Relaxed crystal structures

Li2Ga7 (Cm), relaxed in r2SCAN:
{"group": "Cm", "cell": {"a": 12.177, "b": 8.37, "c": 7.361, "beta": 114.98}, "sites": [["Li", "2a", 0, 0, 0], ["Li", "2a", 0.2366, 0, 0.8625], ["Li", "4b", 0.3096, 0.3, 0.486], ["Ga", "2a", 0.0403, 0, 0.4451], ["Ga", "2a", 0.2089, 0, 0.3044], ["Ga", "2a", 0.4239, 0, 0.5625], ["Ga", "2a", 0.6096, 0, 0.2023], ["Ga", "2a", 0.6333, 0, 0.548], ["Ga", "2a", 0.8239, 0, 0.1822], ["Ga", "4b", 0.0632, 0.2408, 0.6643], ["Ga", "4b", 0.176, 0.2433, 0.0782], ["Ga", "4b", 0.2846, 0.3379, 0.8588], ["Ga", "4b", 0.4541, 0.1582, 0.889]]}
